Relaxed structures from a DFT study of Al on Sc's site paired with one Sc vacancy in Al2Sc (Fd-3m)

They can include metastable forms and reference structures, such as a clean host or a free molecule. Learned potentials proposed many of the starting structures, and made any amorphous part.

A periodic cell (Al65Sc30), relaxed in r2SCAN:
95
Lattice="7.557 7.557 7.557 -7.557 7.557 7.557 -7.557 -7.557 7.557" pbc="T T T"
Al -0.058 0.033 0.06
Sc -1.897 -1.779 1.896
Al -0.925 0.972 2.823
Sc -0.025 3.743 3.755
Al -4.706 -4.699 4.705
Al 0.933 0.94 4.714
Al 2.817 2.824 4.706
Al -2.85 4.729 4.732
Al 4.709 4.707 4.712
Al -4.759 2.888 4.758
Sc -5.585 -1.8 5.584
Sc -1.971 1.827 5.609
Sc 1.866 5.647 5.646
Al -6.579 -4.68 6.578
Al -2.811 -0.966 6.644
Al 0.925 2.821 6.593
Al -6.634 2.859 6.633
Al -0.963 4.704 6.6
Al -2.839 6.611 6.615
Al 4.703 6.598 6.597
Al -4.747 0.976 6.653
Sc -3.792 -3.783 7.531
Sc -7.545 0.005 7.544
Sc -0.016 -0.005 7.539
Sc -3.805 3.787 7.554
Sc 3.792 3.809 7.558
Sc 0.017 7.553 7.572
Al -8.498 -4.694 8.496
Al -6.605 -2.826 8.483
Al -4.721 -0.949 8.495
Al -2.836 0.941 8.502
Al -0.956 2.821 8.489
Al -8.51 2.853 8.508
Al -6.614 4.718 8.531
Al 0.933 4.705 8.482
Al -4.705 6.599 8.519
Al 2.82 6.589 8.465
Sc -9.447 -1.864 9.446
Sc -1.887 5.649 9.445
Sc -5.667 1.884 9.469
Sc 1.948 9.384 9.528
Al -10.38 -4.678 10.379
Al -4.733 -2.851 10.374
Al -6.615 -0.95 10.386
Al -0.94 0.941 10.388
Al -8.498 0.955 10.392
Al -2.824 2.823 10.401
Al -10.382 2.851 10.381
Al -4.713 4.707 10.404
Al 2.827 4.697 10.352
Al -6.598 6.598 10.41
Al 0.912 6.591 10.367
Al -0.946 8.498 10.392
Al -2.845 10.38 10.38
Sc -7.559 3.809 11.321
Sc 0.025 3.774 11.347
Sc -3.799 7.544 11.315
Sc -11.354 0.012 11.353
Sc -3.759 -0.013 11.355
Sc 0.002 11.344 11.361
Al -0.963 -0.958 12.261
Al -8.506 -0.95 12.277
Al -6.607 0.94 12.286
Al 0.963 0.971 12.254
Al -4.707 2.824 12.296
Al -10.354 4.697 12.286
Al -2.818 4.706 12.289
Al -8.465 6.588 12.293
Al -0.939 6.608 12.277
Al 0.903 8.533 12.303
Sc -9.421 1.886 13.224
Sc -5.647 5.647 13.246
Sc -1.914 9.441 13.223
Sc -1.819 1.84 13.267
Al -4.715 0.94 14.18
Al -12.254 0.971 14.15
Al -6.594 2.821 14.188
Al -8.483 4.705 14.18
Al -0.927 4.731 14.161
Al -2.83 6.607 14.171
Al -4.73 8.497 14.163
Al -0.975 12.275 14.17
Sc -3.756 3.743 15.138
Al -2.824 0.972 16.038
Al -10.389 0.941 16.053
Al -8.489 2.822 16.07
Al -6.601 4.704 16.076
Al -4.721 6.607 16.062
Al -2.837 8.511 16.054
Sc -13.268 1.84 16.932
Sc -9.446 5.649 17
Sc -5.668 9.442 16.977
Al -4.733 4.729 17.963
Al -6.616 6.611 17.953
Sc -5.743 5.75 20.856

A periodic cell (Al65Sc30), relaxed in r2SCAN:
95
Lattice="7.557 7.557 7.557 -7.557 7.557 7.557 -7.557 -7.557 7.557" pbc="T T T"
Sc -1.824 -1.823 1.833
Al -2.831 2.843 2.843
Al -0.976 0.939 2.853
Sc 0.06 3.707 3.708
Al -4.714 -4.714 4.726
Al -2.835 -2.835 4.725
Al -0.953 -0.953 4.723
Al 0.927 0.927 4.744
Al -4.725 2.845 4.733
Al -2.832 4.722 4.722
Al 4.728 4.728 4.728
Al 2.855 2.854 4.756
Sc -5.663 -1.891 5.673
Sc -1.884 1.894 5.667
Sc -5.723 5.734 5.733
Sc 1.879 5.653 5.653
Al -2.843 -0.957 6.615
Al -4.721 0.943 6.609
Al -6.612 2.838 6.612
Al 0.942 2.833 6.603
Al -0.942 4.714 6.6
Al -2.833 6.604 6.604
Al 4.705 6.603 6.604
Sc -0.006 -0.006 7.56
Sc -3.792 3.786 7.556
Sc 3.8 3.8 7.563
Sc 0.004 7.551 7.551
Al -6.63 -2.813 8.484
Al -4.724 -0.954 8.499
Al -2.834 0.941 8.504
Al -8.501 2.838 8.502
Al -0.947 2.836 8.5
Al -6.594 4.697 8.52
Al 0.947 4.723 8.498
Al -4.704 6.582 8.495
Al 2.838 6.613 8.502
Al -2.812 8.483 8.483
Al 4.697 8.521 8.521
Sc -1.904 -1.904 9.436
Sc 1.898 1.898 9.431
Sc -9.441 -1.891 9.451
Sc -5.659 1.874 9.454
Sc -1.89 5.672 9.451
Sc 1.874 9.455 9.455
Al -4.702 -2.802 10.411
Al -6.615 -0.954 10.389
Al -8.504 0.943 10.392
Al -0.944 0.945 10.395
Al -10.381 2.844 10.388
Al -2.824 2.832 10.401
Al -4.714 4.727 10.4
Al 2.845 4.733 10.389
Al -6.619 6.581 10.41
Al 0.944 6.609 10.393
Al -0.954 8.499 10.39
Al -2.801 10.411 10.411
Sc -7.558 3.786 11.321
Sc -0.001 3.764 11.343
Sc -3.849 7.617 11.264
Sc 3.786 7.556 11.322
Sc -3.757 0.006 11.357
Sc 0.005 11.357 11.357
Al -8.498 -0.957 12.27
Al -0.954 -0.954 12.262
Al -6.609 0.941 12.28
Al 0.964 0.964 12.254
Al -4.712 2.832 12.29
Al -2.835 4.725 12.279
Al -0.956 6.615 12.271
Al 0.941 8.504 12.28
Sc -9.446 1.893 13.229
Sc -5.663 5.673 13.223
Sc -1.904 9.435 13.21
Sc -1.823 1.833 13.291
Al -12.26 0.939 14.138
Al 0.939 2.853 14.139
Al -4.719 0.945 14.17
Al -6.613 2.836 14.166
Al -8.513 4.714 14.172
Al -0.953 4.723 14.161
Al -2.843 6.615 14.158
Al -4.724 8.499 14.16
Al -0.954 12.262 14.16
Sc -3.771 3.765 15.114
Sc -0.006 7.56 15.108
Al -0.061 15.049 15.053
Sc -11.405 3.707 15.173
Al -8.511 2.833 16.056
Al -0.975 2.852 16.053
Al -6.616 4.723 16.061
Al -4.721 6.61 16.058
Al -2.833 8.504 16.054
Al -4.725 4.733 17.959
Al -6.612 6.613 17.952
Sc -3.792 7.556 18.9

A periodic cell (Al65Sc30), relaxed in r2SCAN:
95
Lattice="7.557 7.557 7.557 -7.557 7.557 7.557 -7.557 -7.557 7.557" pbc="T T T"
Sc -1.872 -1.839 1.906
Al -0.973 0.943 2.805
Sc -0.037 3.729 3.741
Al -4.705 -4.703 4.707
Al 0.916 0.951 4.694
Al 2.816 2.833 4.709
Al -2.828 4.695 4.695
Al 4.694 4.745 4.749
Sc -5.606 -1.82 5.606
Sc -1.974 1.822 5.601
Al -2.818 -0.962 6.632
Al -4.744 0.97 6.641
Al 0.931 2.833 6.593
Al -6.627 2.854 6.63
Al -0.958 4.706 6.6
Al -2.843 6.601 6.606
Al 4.767 6.678 6.679
Sc -3.788 -3.78 7.532
Sc -7.541 0.012 7.545
Sc -0.026 -0.002 7.536
Sc -3.803 3.777 7.547
Al 7.463 7.485 7.514
Sc 3.796 3.831 7.574
Sc 0.036 7.554 7.584
Al -6.639 -2.862 8.507
Al -4.729 -0.956 8.492
Al -2.835 0.941 8.5
Al -0.944 2.833 8.492
Al -8.502 2.851 8.513
Al -6.611 4.716 8.527
Al 0.971 4.745 8.472
Al -4.703 6.595 8.517
Al 2.901 6.678 8.545
Al -2.835 8.498 8.5
Sc -5.734 -5.735 9.361
Sc -1.884 5.652 9.444
Sc -5.661 1.88 9.48
Sc 1.899 9.416 9.52
Al -4.735 -2.851 10.377
Al -6.612 -0.952 10.392
Al -0.935 0.943 10.388
Al -8.485 0.958 10.407
Al -2.821 2.829 10.398
Al -10.379 2.85 10.39
Al -4.714 4.708 10.404
Al 2.829 4.709 10.372
Al -6.603 6.589 10.415
Al 0.928 6.6 10.381
Al -0.947 8.5 10.4
Al -2.843 10.39 10.391
Al 3.736 7.485 11.241
Sc -7.557 3.808 11.335
Sc 0.032 3.783 11.341
Sc -3.799 7.555 11.309
Sc -11.347 0.012 11.351
Sc -3.751 -0.003 11.371
Sc 0.006 11.34 11.367
Al -8.5 -0.952 12.28
Al -6.565 0.919 12.327
Al 0.963 0.969 12.257
Al -4.7 2.83 12.305
Al -10.365 4.716 12.281
Al -2.819 4.714 12.285
Al -8.477 6.589 12.289
Al -0.936 6.61 12.279
Al 0.922 8.525 12.298
Al 2.799 10.43 12.303
Sc -5.685 -1.902 13.207
Sc -9.412 1.88 13.231
Sc -1.815 1.859 13.234
Sc -5.65 5.66 13.242
Sc -1.918 9.446 13.228
Sc -13.286 -1.82 13.286
Al -12.25 0.97 14.148
Al 0.968 2.873 14.134
Al -6.587 2.83 14.192
Al -8.488 4.708 14.178
Al -0.942 4.718 14.163
Al -2.832 6.619 14.166
Al -4.735 8.507 14.157
Al -0.963 12.266 14.164
Al -4.631 0.989 14.261
Sc -3.777 3.826 15.115
Al -1.017 2.791 16.022
Al -8.494 2.829 16.071
Al -6.607 4.714 16.073
Al -4.726 6.619 16.06
Al -2.833 8.516 16.059
Sc -9.447 5.652 17.008
Sc -1.892 5.701 17
Sc -5.664 9.446 16.974
Al -2.87 2.791 17.875
Al -4.729 4.718 17.95
Al -6.613 6.61 17.956
Al -8.511 6.6 19.82
